Relaxed crystal structures

LiY2Pt (Fm-3m), relaxed in r2SCAN:
{"group": "Fm-3m", "cell": {"a": 7.035}, "sites": [["Pt", "4a", 0, 0, 0], ["Li", "4b", 0.5, 0.5, 0.5], ["Y", "8c", 0.25, 0.25, 0.25]]}

LiMg2Pt (Fm-3m), relaxed in PBE:
{"group": "Fm-3m", "cell": {"a": 6.431}, "sites": [["Pt", "4a", 0, 0, 0], ["Li", "4b", 0.5, 0.5, 0.5], ["Mg", "8c", 0.25, 0.25, 0.25]]}

LiPtGa2 (Fm-3m), relaxed in PBE:
{"group": "Fm-3m", "cell": {"a": 6.176}, "sites": [["Pt", "4a", 0, 0, 0], ["Li", "4b", 0.5, 0.5, 0.5], ["Ga", "8c", 0.25, 0.25, 0.25]]}

LiScMgPt (F-43m), relaxed in r2SCAN:
{"group": "F-43m", "cell": {"a": 6.489}, "sites": [["Mg", "4a", 0, 0, 0], ["Pt", "4c", 0.25, 0.25, 0.25], ["Sc", "4b", 0.5, 0.5, 0.5], ["Li", "4d", 0.75, 0.75, 0.75]]}

LiScPtZn (F-43m), relaxed in r2SCAN:
{"group": "F-43m", "cell": {"a": 6.309}, "sites": [["Zn", "4a", 0, 0, 0], ["Pt", "4c", 0.25, 0.25, 0.25], ["Sc", "4b", 0.5, 0.5, 0.5], ["Li", "4d", 0.75, 0.75, 0.75]]}

LiScPtCd (F-43m), relaxed in r2SCAN:
{"group": "F-43m", "cell": {"a": 6.519}, "sites": [["Cd", "4a", 0, 0, 0], ["Pt", "4c", 0.25, 0.25, 0.25], ["Sc", "4b", 0.5, 0.5, 0.5], ["Li", "4d", 0.75, 0.75, 0.75]]}

Li2ZrPt (F-43m), relaxed in PBE:
{"group": "F-43m", "cell": {"a": 6.4}, "sites": [["Li", "4a", 0, 0, 0], ["Pt", "4c", 0.25, 0.25, 0.25], ["Zr", "4b", 0.5, 0.5, 0.5], ["Li", "4d", 0.75, 0.75, 0.75]]}

LiSc2Mg3Pt2 (P-4m2), relaxed in r2SCAN:
{"group": "P-4m2", "cell": {"a": 4.624, "c": 6.61}, "sites": [["Li", "1a", 0, 0, 0], ["Mg", "1c", 0.5, 0.5, 0.5], ["Pt", "1b", 0.5, 0.5, 0], ["Pt", "1d", 0, 0, 0.5], ["Sc", "2g", 0, 0.5, 0.2389], ["Mg", "2g", 0, 0.5, 0.7554]]}

LiScMgPt (P4/nmm), relaxed in r2SCAN:
{"group": "P4/nmm", "origin": 1, "cell": {"a": 4.61, "c": 6.52}, "sites": [["Sc", "2a", 0, 0, 0], ["Mg", "2b", 0, 0, 0.5], ["Pt", "2c", 0, 0.5, 0.235], ["Li", "2c", 0, 0.5, 0.72]]}
